Relaxed point defects in SnB4O7 (Pmn21)

Each is one defect in a periodic cell, named by the atoms that it adds and removes. Nearby atoms may have rearranged, and its site needn't be the most stable one. Unless it was free, the lattice is the bulk crystal's, which may come from another functional.

O in place of one B atom (B39O71Sn10, charge -1), relaxed in r2SCAN:
120
Lattice="0 -4.4513 8.4727 0 8.9025 4.2363 -10.8726 -4.4513 0" pbc="T T T"
O -6.912 -3.171 1.217
O -2.38 -0.639 1.167
O -1.581 1.537 1.521
O -9.296 -2.794 1.699
B -8.092 -3.587 1.845
B -9.599 -1.392 1.833
B -2.769 0.726 1.773
B -1.293 -1.41 1.888
B -1.374 2.947 1.857
Sn -5.635 -0.841 2.211
O -10.428 0.278 3.093
O -9.722 -1.028 3.216
O -7.806 0.771 3.197
O -9.394 -5.508 3.332
O -7.751 -3.825 3.317
O -1.483 -1.254 3.284
O -3.055 0.531 3.271
O -1.532 3.121 3.261
O -3.026 4.978 3.274
O -5.333 -3.584 3.595
O -5.443 1.025 3.556
O -3.851 -1.663 3.667
O -3.89 2.823 3.704
O -6.678 -1.618 3.849
O -6.922 2.924 3.827
B -8.149 -5.162 3.919
B -2.705 -0.833 3.876
B -2.69 3.616 3.856
B -8.133 3.698 3.929
B -4.036 -3.055 4.011
B -6.83 1.433 3.978
B -4.124 1.418 4.013
B -4.069 5.893 4.033
B -6.622 -2.981 4.063
Sn -10.856 -3.627 4.249
Sn -10.616 0.659 4.964
O -8.468 -5.009 5.411
O -3.868 -3.266 5.42
O -2.385 -0.631 5.383
O -6.938 1.104 5.427
O -3.964 1.145 5.41
O -2.353 3.822 5.407
O -8.49 3.982 5.435
O -3.842 5.661 5.429
O -6.844 -3.301 5.468
O -8.762 -0.424 5.571
O -10.86 -5.474 5.671
O -10.859 3.49 5.676
O -1.494 -2.888 5.809
O -9.233 -2.825 5.809
O -1.602 1.528 5.801
O -0.047 3.29 5.773
O -1.427 6 5.75
O -9.249 1.769 5.877
B -8.081 -3.667 6.039
B -2.691 -3.707 6.039
Sn -5.59 -0.826 6.019
B -2.775 0.707 6.024
B -2.696 5.152 6.014
B -9.524 -5.884 6.139
B -1.322 -1.464 6.131
B -8.12 0.755 6.106
B -1.404 2.881 6.192
B -9.528 3.183 6.173
B -9.479 -1.481 6.265
Sn -5.413 -5.211 6.37
Sn -5.434 3.57 6.413
O -9.35 -5.673 7.533
O -7.804 -3.876 7.521
O -3.006 -3.916 7.517
O -1.508 -1.239 7.518
O -3.075 0.537 7.508
O -2.947 4.989 7.512
O -7.832 0.585 7.576
O -1.511 3.121 7.58
O -9.367 -1.288 7.666
O -5.41 -3.436 7.763
O -5.451 1.087 7.802
O -6.969 -6.029 7.927
O -6.983 -1.594 7.889
O -3.867 -1.639 7.914
O -3.867 2.838 7.941
O -7.028 2.865 7.905
B -2.672 -5.281 8.133
B -2.733 -0.825 8.11
B -8.157 -5.218 8.156
B -6.731 -2.985 8.239
B -8.139 -0.803 8.192
B -2.681 3.615 8.169
B -4.096 -2.998 8.259
B -4.125 1.427 8.27
B -6.751 1.476 8.293
Sn -10.871 -7.902 8.503
Sn -10.827 -3.614 8.519
Sn -10.839 0.764 8.613
O -8.519 -4.997 9.623
O -3.938 -3.27 9.65
O -6.873 -3.218 9.618
O -2.394 -0.606 9.624
O -0.058 -1.167 9.701
O -8.438 -0.535 9.679
O -3.919 1.186 9.663
O -6.916 1.272 9.694
O -2.34 3.846 9.653
O -9.237 -2.759 9.915
O -10.842 -1.011 9.962
O -9.307 1.613 10.033
O -1.526 1.573 10.035
B -2.713 0.751 10.247
B -8.075 -3.553 10.304
B -8.103 0.811 10.282
B -9.488 -1.449 10.41
B -1.298 2.956 10.416
Sn -5.436 -0.834 10.651
O -9.308 -1.251 11.807
O -7.807 0.609 11.778
O -1.462 3.18 11.803
O -5.411 1.024 12.078
O -3.841 2.817 12.14
B -6.734 1.49 12.523

O in place of one B atom (B39O71Sn10, charge -3), loosely relaxed in r2SCAN:
120
Lattice="0 -4.4513 8.4727 0 8.9025 4.2363 -10.8726 -4.4513 0" pbc="T T T"
O -6.926 -3.201 1.205
O -2.389 -0.574 1.166
O -9.328 -2.84 1.491
O -1.598 1.589 1.56
B -8.129 -3.614 1.836
B -9.605 -1.436 1.765
B -2.79 0.759 1.788
B -1.324 -1.456 1.901
B -1.376 2.987 1.871
Sn -5.963 -0.865 2.321
O -9.536 -1.22 3.154
O -7.903 0.896 3.214
O -7.757 -3.908 3.27
O -1.443 -1.143 3.3
O -3.09 0.556 3.279
O -1.484 3.234 3.276
O -3.049 5.018 3.283
O -8.125 -1.547 3.37
O -5.301 -3.651 3.609
O -3.766 -1.697 3.603
O -5.486 1.092 3.561
O -3.86 2.849 3.682
O -6.939 2.983 3.798
B -8.168 -5.192 3.882
B -2.698 -0.818 3.867
B -8.161 3.735 3.94
B -2.667 3.674 3.9
B -3.988 -3.051 4
B -4.132 1.446 4.006
B -6.852 1.512 4.01
B -4.104 5.9 4.064
Sn -10.821 -3.611 4.241
B -6.467 -3.012 4.207
O -6.213 -1.657 4.21
Sn -10.405 0.567 4.177
O -8.527 -5.019 5.397
O -3.894 -3.233 5.425
O -2.413 -0.6 5.393
O -6.976 1.179 5.428
O -3.96 1.202 5.408
O -8.496 3.924 5.418
O -2.349 3.861 5.398
O -3.92 5.605 5.442
O -6.852 -3.426 5.498
O -8.645 -0.481 5.58
O -0.022 -1.024 5.67
O -0.009 3.341 5.7
O -0.002 7.925 5.667
O -1.54 -2.866 5.82
O -9.252 -2.824 5.826
O -1.587 1.567 5.792
O -1.549 6.073 5.825
O -9.311 1.682 5.86
B -8.135 -3.688 6.031
B -2.722 -3.679 6.042
B -2.763 0.753 6.01
B -2.674 5.239 6.005
B -9.563 -5.898 6.123
B -1.351 -1.454 6.136
Sn -5.567 -0.724 6.129
B -8.197 0.773 6.075
B -1.33 2.959 6.14
B -9.55 3.058 6.148
B -9.519 -1.416 6.215
Sn -5.421 -5.216 6.403
Sn -5.46 3.605 6.393
O -9.389 -5.666 7.516
O -7.848 -3.871 7.522
O -3.069 -3.901 7.523
O -1.521 -1.201 7.529
O -3.087 0.559 7.51
O -9.404 3.311 7.55
O -2.949 4.982 7.534
O -7.847 0.601 7.594
O -1.472 3.175 7.558
O -9.432 -1.23 7.656
O -5.459 -3.412 7.797
O -5.457 1.099 7.843
O -7.004 -6.018 7.931
O -7.046 -1.587 7.866
O -3.875 -1.624 7.945
O -3.852 2.841 7.909
O -7.022 2.851 7.945
B -8.203 -5.201 8.139
B -2.745 -0.802 8.12
B -2.674 3.632 8.139
B -2.715 -5.251 8.166
B -6.792 -2.959 8.234
B -8.189 -0.773 8.17
B -4.128 -2.983 8.281
B -6.775 1.473 8.31
B -4.126 1.457 8.273
Sn -0.005 0.803 8.447
Sn -0.035 -3.696 8.487
Sn -0.01 5.228 8.462
O -8.582 -4.952 9.567
O -6.98 -3.137 9.623
O -2.412 -0.571 9.636
O -3.972 -3.251 9.665
O -8.473 -0.554 9.683
O -6.939 1.249 9.714
O -3.922 1.23 9.672
O -2.377 3.855 9.65
O -0.072 -1.046 9.791
O -9.389 -2.775 10
O -9.335 1.605 10.023
O -1.531 1.595 10.046
O -0.016 3.496 9.966
B -8.163 -3.49 10.3
B -8.146 0.814 10.281
B -2.725 0.786 10.263
B -9.561 -1.401 10.401
B -1.334 2.994 10.408
Sn -5.428 -0.821 10.656
O -9.353 -1.18 11.801
O -7.849 0.637 11.784
O -1.513 3.226 11.797
O -5.442 1.049 12.056
O -3.881 2.835 12.205
B -6.77 1.494 12.516

O in place of one B atom (B39O71Sn10, charge -5), loosely relaxed in r2SCAN:
120
Lattice="0 -4.4513 8.4727 0 8.9025 4.2363 -10.8726 -4.4513 0" pbc="T T T"
O -2.403 -0.624 1.149
O -6.913 -3.234 1.232
O -9.305 -2.907 1.544
O -1.608 1.536 1.492
B -8.11 -3.682 1.812
B -2.779 0.731 1.765
B -1.413 2.906 1.832
B -9.597 -1.522 1.914
B -1.336 -1.509 1.917
Sn -5.688 -0.791 2.257
O -7.498 0.481 3.05
O -7.768 -3.846 3.314
O -9.644 -1.32 3.272
O -1.507 -1.229 3.296
O -3.06 0.553 3.273
O -1.591 3.046 3.262
O -3.033 4.981 3.27
O -9.492 -5.342 3.375
O -5.341 -3.645 3.608
O -5.387 1.054 3.597
O -7.035 2.859 3.591
O -3.864 -1.66 3.712
O -3.916 2.865 3.696
Sn -10.845 0.518 3.77
O -6.667 -1.708 3.852
B -2.696 -0.819 3.906
B -6.803 1.422 3.895
B -2.715 3.63 3.897
B -8.176 3.674 3.943
B -8.228 -5.16 3.954
B -6.62 -3.067 4.044
B -4.053 -3.06 4.021
B -4.082 1.457 4.032
Sn -10.703 -3.159 4.138
B -4.088 5.879 4.052
O -9.208 1.349 4.341
O -7.083 1.245 5.307
O -8.509 -5.01 5.444
O -3.918 -3.311 5.434
O -2.373 -0.568 5.396
O -3.892 1.259 5.425
O -8.45 3.824 5.444
O -2.352 3.841 5.387
O -3.895 5.629 5.426
O -6.869 -3.356 5.471
B -8.563 0.902 5.455
O -8.477 -0.56 5.624
O -10.859 -5.532 5.73
O -10.836 -1.097 5.667
O 0 7.844 5.685
O -1.532 6.022 5.817
O -9.236 -2.808 5.905
O -1.58 -2.832 5.873
Sn -6.161 -0.715 5.917
O -1.541 1.588 5.888
B -2.695 -3.663 6.04
B -2.729 0.764 6.026
B -2.684 5.227 6.006
B -8.123 -3.702 6.057
B -1.307 -1.456 6.139
B -9.566 -5.939 6.151
B -9.457 -1.37 6.232
B -1.297 2.98 6.162
Sn -5.401 -5.138 6.319
B -9.595 3.006 6.31
O -9.291 1.629 6.513
Sn -5.49 3.338 6.484
O -7.811 -3.951 7.515
O -3.055 -3.932 7.524
O -1.487 -1.132 7.548
O -3.082 0.561 7.531
O -1.404 3.287 7.548
O -2.972 5.02 7.529
O -9.369 -5.713 7.563
O -5.422 -3.454 7.747
O -9.418 -1.109 7.677
O -7.08 -1.704 7.819
O -7.605 0.481 7.785
O -5.415 1.284 7.818
O -3.847 -1.652 7.895
O -3.752 2.856 7.933
O -6.966 -6.065 7.956
O -7.126 2.842 7.986
B -2.703 -5.279 8.136
B -2.761 -0.806 8.101
B -2.609 3.699 8.149
B -8.159 -5.281 8.17
B -6.768 -3.028 8.193
B -4.102 -2.996 8.247
B -8.097 -0.756 8.232
Sn -10.684 0.77 8.226
B -4.079 1.475 8.282
Sn -10.87 -8.316 8.386
Sn -0.003 0.583 8.363
B -6.768 1.431 8.384
O -8.524 -5.041 9.623
O -3.963 -3.259 9.646
O -6.914 -3.211 9.554
O -2.423 -0.604 9.639
O -2.319 3.882 9.639
O -8.39 -0.605 9.734
O -3.946 1.192 9.677
O -0.074 -1.11 9.811
O -6.842 1.266 9.823
O -10.84 -1.078 9.923
O -9.244 1.584 10.031
O -1.589 1.595 9.965
O -9.267 -2.848 10.154
B -8.058 -3.657 10.274
B -8.079 0.796 10.333
B -2.731 0.767 10.251
B -1.291 2.977 10.348
B -9.523 -1.449 10.414
Sn -5.454 -0.776 10.597
O -9.424 -0.992 11.772
O -7.796 0.604 11.834
O -1.476 3.223 11.766
O -5.416 0.99 12.08
O -3.85 2.796 12.132
B -6.738 1.454 12.547

O in place of one B atom (B39O71Sn10, charge -2, atomic moments summing to 0.9 μB), loosely relaxed in r2SCAN:
120
Lattice="0 -4.4513 8.4727 0 8.9025 4.2363 -10.8726 -4.4513 0" pbc="T T T"
O -6.898 -3.213 1.191
O -2.386 -0.569 1.165
O -9.281 -2.826 1.53
O -1.541 1.59 1.568
B -9.54 -1.429 1.73
B -8.094 -3.641 1.789
B -2.745 0.79 1.782
B -1.328 -1.453 1.902
B -1.327 3.003 1.862
Sn -5.558 -0.819 2.178
O -7.719 -3.886 3.247
O -9.557 -1.092 3.153
O -7.845 0.785 3.217
O -9.392 -5.556 3.314
O -1.488 -1.186 3.305
O -3.067 0.565 3.279
O -1.452 3.245 3.275
O -3.024 5.024 3.282
O -5.356 -3.588 3.615
O -5.447 1.042 3.574
O -6.694 -1.628 3.717
O -3.863 -1.639 3.672
O -3.843 2.855 3.666
O -6.929 2.934 3.766
B -8.154 -5.182 3.898
O -9.385 -2.19 3.917
B -2.718 -0.792 3.893
B -8.132 3.695 3.927
B -2.66 3.673 3.885
B -6.668 -2.994 3.988
B -4.06 -3.044 4.02
B -6.842 1.465 3.984
B -4.113 1.464 4.023
B -4.082 5.905 4.036
Sn -10.637 0.719 4.245
Sn -0.049 0.74 4.33
O -8.495 -4.974 5.39
O -6.958 -3.189 5.423
O -3.901 -3.243 5.43
O -2.381 -0.568 5.39
O -6.983 1.167 5.422
O -3.933 1.239 5.417
O -8.479 3.904 5.416
O -2.347 3.875 5.397
O -3.901 5.661 5.426
O -8.517 -0.582 5.648
O -10.864 -5.473 5.685
O -10.858 -1.011 5.739
O -10.87 3.466 5.683
O -1.537 -2.848 5.82
O -1.548 1.598 5.81
O -1.531 6.065 5.815
Sn -5.893 -0.906 5.854
O -9.329 1.637 5.878
B -2.708 -3.659 6.039
B -2.767 0.776 6.031
B -2.692 5.245 6.009
B -9.516 -5.893 6.137
B -8.147 -3.639 6.062
O -9.362 -2.887 6.084
B -1.338 -1.458 6.147
B -8.188 0.743 6.083
B -1.312 3.006 6.148
B -9.542 3.045 6.159
B -9.517 -1.418 6.273
Sn -5.413 -5.181 6.395
Sn -5.429 3.536 6.427
O -9.342 -5.637 7.525
O -7.745 -3.901 7.522
O -3.039 -3.878 7.524
O -1.497 -1.187 7.528
O -3.051 0.591 7.516
O -2.99 5.019 7.529
O -7.827 0.614 7.613
O -1.471 3.223 7.56
O -9.45 -1.151 7.71
O -5.415 -3.389 7.795
O -5.44 1.123 7.81
O -6.961 -6.047 7.918
O -7.051 -1.595 7.883
O -3.857 -1.589 7.91
O -3.842 2.86 7.938
O -7.017 2.864 7.952
B -8.131 -5.217 8.138
B -2.702 -5.229 8.147
B -2.73 -0.784 8.107
B -2.674 3.667 8.15
B -8.172 -0.754 8.206
B -6.749 -2.963 8.253
B -4.091 -2.933 8.265
B -6.746 1.47 8.307
B -4.12 1.452 8.265
Sn -10.858 -3.634 8.433
Sn -10.841 0.712 8.44
Sn -0.011 -3.705 8.471
O -8.479 -5 9.603
O -6.91 -3.175 9.638
O -2.373 -0.565 9.633
O -3.916 -3.192 9.661
O -8.441 -0.554 9.705
O -6.898 1.24 9.716
O -3.919 1.212 9.666
O -2.354 3.88 9.651
O -0.015 -1.042 9.769
O -9.321 -2.807 9.995
O -10.856 -0.983 9.966
O -9.285 1.622 10.034
O -1.532 1.613 10.053
B -8.095 -3.551 10.314
B -8.109 0.814 10.294
B -2.71 0.788 10.254
B -9.521 -1.438 10.404
B -1.314 3.002 10.405
Sn -5.414 -0.79 10.598
O -9.336 -1.215 11.807
O -7.817 0.61 11.785
O -1.485 3.251 11.8
O -5.41 1.031 12.042
O -3.86 2.848 12.148
B -6.734 1.469 12.507

O in place of one B atom (B39O71Sn10, charge -4, atomic moments summing to 0.8 μB), loosely relaxed in r2SCAN:
120
Lattice="0 -4.4513 8.4727 0 8.9025 4.2363 -10.8726 -4.4513 0" pbc="T T T"
O -6.907 -3.23 1.229
O -2.392 -0.609 1.156
O -9.298 -2.905 1.534
O -1.601 1.559 1.549
B -8.104 -3.674 1.81
B -2.778 0.747 1.774
B -1.388 2.935 1.82
B -9.595 -1.531 1.899
B -1.33 -1.497 1.898
Sn -5.696 -0.777 2.236
O -7.52 0.503 3.042
O -7.757 -3.848 3.309
O -9.603 -1.338 3.254
O -1.496 -1.212 3.297
O -3.072 0.547 3.281
O -1.535 3.16 3.274
O -3.031 4.998 3.29
O -9.475 -5.356 3.377
O -5.34 -3.64 3.613
O -5.399 1.068 3.607
O -7.035 2.881 3.579
O -3.859 -1.665 3.703
O -3.88 2.857 3.672
O -6.664 -1.691 3.831
B -8.19 -5.157 3.949
B -2.718 -0.822 3.902
Sn -10.804 0.161 3.9
B -6.818 1.443 3.877
B -8.173 3.697 3.932
B -2.728 3.656 3.906
B -4.049 -3.061 4.027
B -6.622 -3.046 4.044
B -4.088 1.461 4.038
B -4.091 5.896 4.062
Sn -10.839 -3.659 4.206
O -9.321 1.315 4.304
O -7.154 1.26 5.272
O -8.504 -5.003 5.433
O -3.905 -3.307 5.435
O -2.379 -0.571 5.396
B -8.602 0.901 5.435
O -3.901 1.265 5.431
O -8.452 3.828 5.443
O -2.36 3.844 5.397
O -3.897 5.639 5.439
O -6.879 -3.327 5.466
O -8.509 -0.562 5.605
O -10.86 -5.493 5.692
O -10.856 -1.047 5.693
O -10.869 3.422 5.695
O -1.524 6.028 5.802
O -9.271 -2.829 5.897
O -1.563 -2.835 5.855
Sn -6.173 -0.7 5.904
O -1.545 1.577 5.873
B -2.687 -3.667 6.041
B -2.747 0.765 6.039
B -2.686 5.238 6.017
B -9.543 -5.932 6.146
B -8.126 -3.682 6.052
B -1.328 -1.461 6.146
B -9.46 -1.402 6.221
B -1.321 2.963 6.159
Sn -5.394 -5.143 6.336
B -9.587 3.009 6.282
O -9.305 1.638 6.482
Sn -5.467 3.396 6.489
O -9.368 -5.703 7.544
O -7.808 -3.939 7.508
O -3.037 -3.919 7.525
O -1.486 -1.142 7.538
O -3.073 0.568 7.534
O -2.96 5.019 7.535
O -1.418 3.247 7.551
O -9.413 -1.132 7.668
O -5.414 -3.453 7.752
O -7.064 -1.689 7.816
O -7.624 0.49 7.773
O -5.411 1.252 7.832
O -3.847 -1.64 7.897
O -3.769 2.866 7.933
O -6.965 -6.056 7.951
O -7.108 2.841 7.975
B -2.695 -5.265 8.143
B -2.75 -0.804 8.098
B -8.159 -5.271 8.158
B -6.759 -3.019 8.186
B -4.096 -2.985 8.249
B -8.093 -0.756 8.224
Sn -10.693 0.711 8.226
B -2.615 3.688 8.156
B -4.079 1.48 8.284
Sn -10.868 -8.303 8.367
Sn -10.83 -3.764 8.444
B -6.761 1.424 8.377
O -6.918 -3.197 9.548
O -8.52 -5.032 9.606
O -3.955 -3.247 9.648
O -2.415 -0.598 9.642
O -2.318 3.862 9.649
O -8.397 -0.6 9.728
O -3.909 1.22 9.682
O -0.063 -1.078 9.811
O -6.849 1.266 9.817
O -10.839 -1.064 9.92
O -9.254 1.595 10.021
O -1.529 1.567 10.047
O -9.284 -2.845 10.133
B -8.064 -3.654 10.257
B -8.086 0.801 10.325
B -2.714 0.767 10.264
B -9.523 -1.444 10.415
B -1.279 2.979 10.377
Sn -5.458 -0.756 10.569
O -9.42 -0.991 11.772
O -7.805 0.621 11.83
O -1.462 3.226 11.786
O -5.413 1.003 12.078
O -3.845 2.813 12.147
B -6.736 1.465 12.544

O in place of one B atom (B39O71Sn10, charge +2, atomic moments summing to 0.9 μB), loosely relaxed in r2SCAN:
120
Lattice="0 -4.4513 8.4727 0 8.9025 4.2363 -10.8726 -4.4513 0" pbc="T T T"
O -6.885 -3.209 1.202
O -2.374 -0.656 1.176
O -1.723 1.563 1.462
O -9.286 -2.823 1.685
B -8.085 -3.609 1.824
B -9.624 -1.442 1.829
B -2.787 0.669 1.786
B -1.292 -1.423 1.898
B -1.401 2.94 1.861
Sn -5.629 -0.471 2.343
O -10.365 0.251 3.093
O -9.72 -1.06 3.223
O -7.735 0.726 3.194
O -9.395 -5.48 3.339
O -7.719 -3.854 3.282
O -1.503 -1.255 3.298
O -3.045 0.561 3.285
O -1.527 3.127 3.263
O -9.316 3.186 3.341
O -3.014 5.01 3.282
O -6.712 -1.626 3.497
O -5.338 -3.584 3.599
O -3.922 -1.594 3.563
O -5.415 1.084 3.596
O -3.888 2.866 3.691
O -6.926 2.949 3.793
B -8.131 -5.17 3.913
B -2.716 -0.807 3.874
B -2.67 3.639 3.869
B -8.156 3.71 3.935
B -6.629 -2.974 3.951
B -4.056 -3.023 3.978
B -6.865 1.49 4.026
B -4.068 1.484 4.048
B -4.057 5.9 4.035
Sn -10.834 -3.667 4.298
Sn -10.634 0.674 4.955
O -8.421 -4.984 5.396
O -3.84 -3.166 5.389
O -6.9 -3.109 5.379
O -2.416 -0.636 5.378
O -6.959 1.172 5.433
O -3.928 1.209 5.429
O -2.354 3.827 5.402
O -8.485 3.956 5.427
O -3.867 5.662 5.427
O -8.734 -0.441 5.555
O -10.855 -5.436 5.679
O -10.865 3.482 5.688
O -1.468 -2.883 5.814
O -9.288 -2.839 5.795
O -1.563 1.517 5.815
O -0.043 3.328 5.791
O -1.441 6 5.756
O -9.274 1.743 5.925
B -2.685 -3.674 6.006
B -8.079 -3.617 5.979
B -2.755 0.713 6.025
B -2.707 5.157 6.015
B -9.504 -5.866 6.129
B -1.325 -1.464 6.131
B -8.117 0.737 6.1
B -1.393 2.892 6.195
B -9.536 3.171 6.181
Sn -5.407 -5.285 6.338
B -9.477 -1.47 6.25
Sn -5.48 -0.827 6.384
Sn -5.443 3.615 6.401
O -9.325 -5.669 7.52
O -7.78 -3.865 7.488
O -3.024 -3.903 7.518
O -1.532 -1.251 7.518
O -3.099 0.507 7.512
O -2.974 5.003 7.501
O -7.789 0.529 7.574
O -1.532 3.123 7.581
O -5.408 -3.459 7.678
O -9.328 -1.331 7.657
O -5.444 1.02 7.809
O -7.02 2.828 7.902
O -6.93 -6.004 7.982
O -3.891 2.83 7.951
B -2.675 -5.277 8.131
B -8.153 -5.214 8.146
O -3.895 -1.681 8.052
O -6.935 -1.645 8.057
B -6.704 -3.078 8.21
B -4.121 -3.094 8.231
B -8.136 -0.832 8.225
B -2.721 -0.832 8.153
B -2.697 3.626 8.169
B -6.762 1.443 8.28
B -4.115 1.422 8.265
Sn -10.823 -3.613 8.528
Sn -0.02 -3.467 8.489
Sn -10.838 0.737 8.612
O -8.555 -5.008 9.63
O -6.77 -3.505 9.612
O -2.39 -0.579 9.633
O -2.36 3.87 9.647
O -4.095 -3.543 9.669
O -0.077 -1.227 9.707
O -8.458 -0.518 9.69
O -6.894 1.241 9.699
O -3.942 1.179 9.676
O -9.134 -2.754 9.901
O -10.834 -1.052 9.953
O -9.289 1.645 10.004
O -1.542 1.59 10.024
B -8.1 -3.649 10.312
B -8.121 0.823 10.285
B -2.702 0.767 10.257
B -9.469 -1.454 10.415
B -1.298 2.963 10.412
Sn -5.436 -0.652 10.669
O -7.822 0.631 11.778
O -1.477 3.188 11.797
O -5.41 1.033 12.048
O -3.878 2.843 12.163
B -6.746 1.489 12.528

O in place of one Sn atom (B40O71Sn9, charge -2), loosely relaxed in r2SCAN:
120
Lattice="0 -4.4513 8.4727 0 8.9025 4.2363 -10.8726 -4.4513 0" pbc="T T T"
O -6.881 -3.316 1.182
O -2.394 -0.594 1.181
O -0.007 0.181 1.524
O -9.154 -2.731 1.608
O -1.73 1.719 1.601
B -8.136 -3.636 1.78
B -2.745 0.812 1.778
B -1.431 -1.536 1.894
B -9.518 -1.426 1.895
B -1.362 3.022 1.892
Sn -5.426 -0.71 2.092
O -7.804 -3.891 3.3
O -1.501 -1.2 3.299
O -9.398 -1.108 3.315
O -7.793 0.594 3.289
O -3.071 0.562 3.3
O -1.481 3.336 3.313
O -3.079 5.046 3.293
O -5.428 1.045 3.544
O -5.448 -3.417 3.566
O -7.021 -1.606 3.665
O -3.879 -1.607 3.685
Sn -0.005 0.63 3.672
O -3.859 2.848 3.66
O -6.973 2.868 3.721
B -8.164 -5.229 3.933
B -8.159 -0.765 3.915
B -2.72 -0.779 3.93
B -8.21 3.674 3.919
B -2.715 3.69 3.914
B -6.78 -2.989 4.033
B -4.119 -2.997 4.035
B -6.755 1.467 4.03
B -4.097 1.458 4.026
B -4.121 5.916 4.025
Sn 0 5.072 4.134
O -8.486 -5.026 5.404
O -6.929 -3.237 5.428
O -3.956 -3.24 5.436
O -8.458 -0.587 5.409
O -2.4 -0.575 5.403
O -6.887 1.178 5.432
O -3.955 1.212 5.423
O -8.49 3.858 5.417
O -2.424 3.863 5.407
O -3.998 5.626 5.43
O -0.007 -1.074 5.682
O -0.005 3.423 5.696
O -0.005 7.639 5.669
O -1.579 -2.852 5.826
O -9.291 -2.839 5.839
O -9.242 1.562 5.819
O -1.593 1.613 5.841
O -1.643 6.013 5.816
B -2.738 -3.666 6.038
B -8.157 -3.646 6.013
B -8.1 0.752 6.027
B -2.726 0.806 6.014
B -2.783 5.202 6.028
B -9.453 2.916 6.131
B -9.576 -5.915 6.152
B -9.548 -1.486 6.158
B -1.31 -1.464 6.153
B -1.333 2.966 6.16
Sn -5.473 3.731 6.334
Sn -5.432 -5.215 6.361
Sn -5.408 -0.744 6.362
O -9.385 -5.616 7.546
O -7.794 -3.88 7.524
O -3.075 -3.888 7.523
O -1.499 -1.163 7.546
O -7.792 0.559 7.53
O -3.097 0.567 7.522
O -9.384 3.255 7.536
O -3.096 5.013 7.528
O -9.379 -1.191 7.556
O -1.504 3.267 7.556
O -5.442 -3.42 7.781
O -5.444 1.026 7.814
O -6.994 -1.599 7.919
O -7.011 2.84 7.927
O -3.885 2.85 7.922
O -7.007 -6.062 7.951
O -3.875 -1.615 7.956
B -8.169 -5.222 8.144
B -2.715 -0.771 8.147
B -2.675 -5.229 8.154
B -8.172 -0.786 8.152
B -2.715 3.663 8.153
B -6.769 -2.99 8.252
B -4.108 -3.017 8.261
B -6.773 1.454 8.277
B -4.113 1.468 8.267
Sn -0.005 0.631 8.359
Sn -0.009 5.185 8.546
O -8.486 -4.967 9.628
O -8.49 -0.568 9.645
O -2.391 -0.513 9.628
O -2.391 3.887 9.645
O -4.004 -3.321 9.657
O -6.916 -3.219 9.662
O -6.933 1.209 9.677
O -3.954 1.242 9.671
O -0.004 -1.013 9.925
O -0.003 3.424 9.941
O -9.309 -2.84 10.035
O -1.563 1.612 10.04
O -9.308 1.599 10.063
B -8.142 -3.631 10.248
B -2.734 0.823 10.249
B -8.151 0.785 10.277
B -9.549 -1.465 10.417
B -1.33 2.989 10.417
Sn -5.466 -0.752 10.604
O -9.359 -1.247 11.79
O -7.814 0.564 11.76
O -1.523 3.209 11.79
O -5.445 1.04 12.007
O -3.908 2.865 12.195
B -6.779 1.437 12.494
